Relaxed structures: TiRhSb

In TiRhSb, one Ti atom in 8 was replaced by Sc, Zr or Ta. All runs used one cell of 24 atoms, in which the atoms and the lattice relaxed.

TiRhSb (F-43m), relaxed in optB88-vdW (CP2K):
{"group": "F-43m", "cell": {"a": 6.175}, "sites": [["Rh", "4d", 0.25, 0.25, 0.75], ["Sb", "4b", 0, 0, 0.5], ["Ti", "4a", 0, 0, 0]]}

Sc substituting for Ti in TiRhSb (F-43m), 1 in 8, spin-polarized, relaxed in r2SCAN (our DFT code):
{"group": "F-43m", "cell": {"a": 12.256}, "sites": [["Rh", "16e", 0.1248, 0.1248, 0.6248], ["Rh", "16e", 0.128, 0.128, 0.128], ["Sb", "4c", 0.25, 0.25, 0.25], ["Sb", "4d", 0.25, 0.25, 0.75], ["Sb", "24f", 0, 0, 0.2505], ["Sc", "4a", 0, 0, 0], ["Ti", "4b", 0, 0, 0.5], ["Ti", "24g", 0.0003, 0.25, 0.25]]}

Sc substituting for Ti in TiRhSb (F-43m), 1 in 8, spin-polarized, relaxed in PBEsol (our DFT code):
{"group": "F-43m", "cell": {"a": 12.18}, "sites": [["Rh", "16e", 0.1249, 0.1249, 0.6249], ["Rh", "16e", 0.1278, 0.1278, 0.1278], ["Sb", "4c", 0.25, 0.25, 0.25], ["Sb", "4d", 0.25, 0.25, 0.75], ["Sb", "24f", 0, 0, 0.2506], ["Sc", "4a", 0, 0, 0], ["Ti", "4b", 0, 0, 0.5], ["Ti", "24g", 0.0001, 0.25, 0.25]]}

Zr substituting for Ti in TiRhSb (F-43m), 1 in 8, relaxed in r2SCAN (our DFT code):
{"group": "F-43m", "cell": {"a": 12.262}, "sites": [["Rh", "16e", 0.125, 0.125, 0.625], ["Rh", "16e", 0.1268, 0.1268, 0.1268], ["Sb", "4c", 0.25, 0.25, 0.25], ["Sb", "4d", 0.25, 0.25, 0.75], ["Sb", "24f", 0, 0, 0.252], ["Ti", "4b", 0, 0, 0.5], ["Ti", "24g", 0.0004, 0.25, 0.25], ["Zr", "4a", 0, 0, 0]]}

Zr substituting for Ti in TiRhSb (F-43m), 1 in 8, relaxed in PBEsol (our DFT code):
{"group": "F-43m", "cell": {"a": 12.185}, "sites": [["Rh", "16e", 0.1251, 0.1251, 0.6251], ["Rh", "16e", 0.1267, 0.1267, 0.1267], ["Sb", "4c", 0.25, 0.25, 0.25], ["Sb", "4d", 0.25, 0.25, 0.75], ["Sb", "24f", 0, 0, 0.252], ["Ti", "4b", 0, 0, 0.5], ["Ti", "24g", 0.0002, 0.25, 0.25], ["Zr", "4a", 0, 0, 0]]}

Ta substituting for Ti in TiRhSb (F-43m), 1 in 8, relaxed in r2SCAN (our DFT code):
{"group": "F-43m", "cell": {"a": 12.23}, "sites": [["Rh", "16e", 0.1236, 0.1236, 0.1236], ["Rh", "16e", 0.1253, 0.1253, 0.6253], ["Sb", "4c", 0.25, 0.25, 0.25], ["Sb", "4d", 0.25, 0.25, 0.75], ["Sb", "24f", 0, 0, 0.2518], ["Ta", "4a", 0, 0, 0], ["Ti", "4b", 0, 0, 0.5], ["Ti", "24g", 0.0004, 0.25, 0.75]]}

Ta substituting for Ti in TiRhSb (F-43m), 1 in 8, relaxed in PBEsol (our DFT code):
{"group": "F-43m", "cell": {"a": 12.156}, "sites": [["Rh", "16e", 0.1238, 0.1238, 0.1238], ["Rh", "16e", 0.1253, 0.1253, 0.6253], ["Sb", "4c", 0.25, 0.25, 0.25], ["Sb", "4d", 0.25, 0.25, 0.75], ["Sb", "24f", 0, 0, 0.2519], ["Ta", "4a", 0, 0, 0], ["Ti", "4b", 0, 0, 0.5], ["Ti", "24g", 0.0003, 0.25, 0.75]]}

Ta substituting for Ti in TiRhSb (F-43m), 1 in 8, relaxed in optB88-vdW (CP2K):
{"group": "F-43m", "cell": {"a": 12.372}, "sites": [["Rh", "16e", 0.1234, 0.1234, 0.1234], ["Rh", "16e", 0.1254, 0.1254, 0.6254], ["Sb", "4c", 0.25, 0.25, 0.25], ["Sb", "4d", 0.25, 0.25, 0.75], ["Sb", "24f", 0, 0, 0.252], ["Ta", "4a", 0, 0, 0], ["Ti", "4b", 0, 0, 0.5], ["Ti", "24g", 0.0005, 0.25, 0.75]]}
